Relaxed structures: Ca2Cu3Ge

In Ca2Cu3Ge, one Ge atom in 6 was replaced by Si, Ga or Sn. All runs used one cell of 36 atoms, in which the atoms and the lattice relaxed.

Ca2Cu3Ge (P63/mmc), relaxed in r2SCAN+D3(BJ)-ATM:
{"group": "P6_3/mmc", "cell": {"a": 5.304, "c": 8.42}, "sites": [["Ca", "4f", "1/3", "2/3", 0.0566], ["Cu", "6h", 0.1671, 0.3343, 0.75], ["Ge", "2a", 0, 0, 0]]}

Si substituting for Ge in Ca2Cu3Ge (P63/mmc), 1 in 6, relaxed in r2SCAN:
{"group": "R-3", "cell": {"a": 9.237, "c": 25.317}, "sites": [["Ca", "18f", 0, 0.6668, 0.6479], ["Ca", "18f", 0.0002, 0.3338, 0.4814], ["Cu", "18f", 0.0001, 0.8329, 0.75], ["Cu", "18f", 0.0001, 0.8359, 0.0815], ["Cu", "18f", 0.0002, 0.1671, 0.5833], ["Ge", "3b", 0, 0, 0.5], ["Ge", "6c", 0, 0, 0.1666], ["Ge", "6c", 0, 0, 0.3332], ["Si", "3a", 0, 0, 0]]}

Si substituting for Ge in Ca2Cu3Ge (P63/mmc), 1 in 6, relaxed in PBEsol:
{"group": "R-3", "cell": {"a": 9.161, "c": 25.1}, "sites": [["Ca", "18f", 0, 0.6666, 0.6856], ["Ca", "18f", 0.0002, 0.6671, 0.8145], ["Cu", "18f", 0.0001, 0.1651, 0.0816], ["Cu", "18f", 0.0002, 0.1677, 0.75], ["Cu", "18f", 0.0003, 0.8326, 0.5833], ["Ge", "3b", 0, 0, 0.5], ["Ge", "6c", 0, 0, 0.1666], ["Ge", "6c", 0, 0, 0.3332], ["Si", "3a", 0, 0, 0]]}

Si substituting for Ge in Ca2Cu3Ge (P63/mmc), 1 in 6, relaxed in r2SCAN+D3(BJ)-ATM:
{"group": "R-3", "cell": {"a": 9.183, "c": 25.174}, "sites": [["Ca", "18f", 0, 0.3332, 0.3522], ["Ca", "18f", 0.0002, 0.3338, 0.4813], ["Cu", "18f", 0.0001, 0.8355, 0.0815], ["Cu", "18f", 0.0001, 0.8327, 0.75], ["Cu", "18f", 0.0002, 0.1674, 0.5833], ["Ge", "3b", 0, 0, 0.5], ["Ge", "6c", 0, 0, 0.1666], ["Ge", "6c", 0, 0, 0.3332], ["Si", "3a", 0, 0, 0]]}

Ga substituting for Ge in Ca2Cu3Ge (P63/mmc), 1 in 6, relaxed in r2SCAN:
{"group": "R-3", "cell": {"a": 9.239, "c": 25.462}, "sites": [["Ca", "18f", 0.0001, 0.3347, 0.9813], ["Ca", "18f", 0.0004, 0.668, 0.1476], ["Cu", "18f", 0.0001, 0.8344, 0.9173], ["Cu", "18f", 0.0003, 0.833, 0.2499], ["Cu", "18f", 0.0004, 0.1673, 0.4168], ["Ga", "3a", 0, 0, 0], ["Ge", "3b", 0, 0, 0.5], ["Ge", "6c", 0, 0, 0.167], ["Ge", "6c", 0, 0, 0.3334]]}

Ga substituting for Ge in Ca2Cu3Ge (P63/mmc), 1 in 6, relaxed in PBEsol:
{"group": "R-3", "cell": {"a": 9.167, "c": 25.223}, "sites": [["Ca", "18f", 0.0001, 0.6655, 0.981], ["Ca", "18f", 0.0004, 0.3325, 0.1475], ["Cu", "18f", 0.0001, 0.1665, 0.9172], ["Cu", "18f", 0.0001, 0.1677, 0.25], ["Cu", "18f", 0.0002, 0.8325, 0.4168], ["Ga", "3a", 0, 0, 0], ["Ge", "3b", 0, 0, 0.5], ["Ge", "6c", 0, 0, 0.1669], ["Ge", "6c", 0, 0, 0.3334]]}

Ga substituting for Ge in Ca2Cu3Ge (P63/mmc), 1 in 6, relaxed in r2SCAN+D3(BJ)-ATM:
{"group": "R-3", "cell": {"a": 9.187, "c": 25.316}, "sites": [["Ca", "18f", 0.0002, 0.3347, 0.9812], ["Ca", "18f", 0.0003, 0.6679, 0.1476], ["Cu", "18f", 0.0001, 0.8341, 0.9173], ["Cu", "18f", 0.0002, 0.8328, 0.25], ["Cu", "18f", 0.0004, 0.1675, 0.4168], ["Ga", "3a", 0, 0, 0], ["Ge", "3b", 0, 0, 0.5], ["Ge", "6c", 0, 0, 0.1669], ["Ge", "6c", 0, 0, 0.3335]]}

Sn substituting for Ge in Ca2Cu3Ge (P63/mmc), 1 in 6, relaxed in r2SCAN:
{"group": "R-3", "cell": {"a": 9.287, "c": 25.547}, "sites": [["Ca", "18f", 0.0001, 0.6624, 0.9811], ["Ca", "18f", 0.0003, 0.3345, 0.8143], ["Cu", "18f", 0.0003, 0.1726, 0.9146], ["Cu", "18f", 0.0005, 0.1659, 0.2497], ["Cu", "18f", 0.0008, 0.8341, 0.417], ["Ge", "3b", 0, 0, 0.5], ["Ge", "6c", 0, 0, 0.1662], ["Ge", "6c", 0, 0, 0.3336], ["Sn", "3a", 0, 0, 0]]}

Sn substituting for Ge in Ca2Cu3Ge (P63/mmc), 1 in 6, relaxed in PBEsol:
{"group": "R-3", "cell": {"a": 9.211, "c": 25.318}, "sites": [["Ca", "18f", 0.0001, 0.3375, 0.9809], ["Ca", "18f", 0.0002, 0.6657, 0.8141], ["Cu", "18f", 0.0003, 0.8276, 0.9145], ["Cu", "18f", 0.0006, 0.8341, 0.2497], ["Cu", "18f", 0.0009, 0.1672, 0.417], ["Ge", "3b", 0, 0, 0.5], ["Ge", "6c", 0, 0, 0.1664], ["Ge", "6c", 0, 0, 0.3336], ["Sn", "3a", 0, 0, 0]]}

Sn substituting for Ge in Ca2Cu3Ge (P63/mmc), 1 in 6, relaxed in r2SCAN+D3(BJ)-ATM:
{"group": "R-3", "cell": {"a": 9.234, "c": 25.401}, "sites": [["Ca", "18f", 0, 0.3377, 0.019], ["Ca", "18f", 0.0002, 0.3345, 0.8142], ["Cu", "18f", 0.0003, 0.1726, 0.9145], ["Cu", "18f", 0.0006, 0.1663, 0.2497], ["Cu", "18f", 0.0008, 0.8339, 0.417], ["Ge", "3b", 0, 0, 0.5], ["Ge", "6c", 0, 0, 0.1663], ["Ge", "6c", 0, 0, 0.3335], ["Sn", "3a", 0, 0, 0]]}
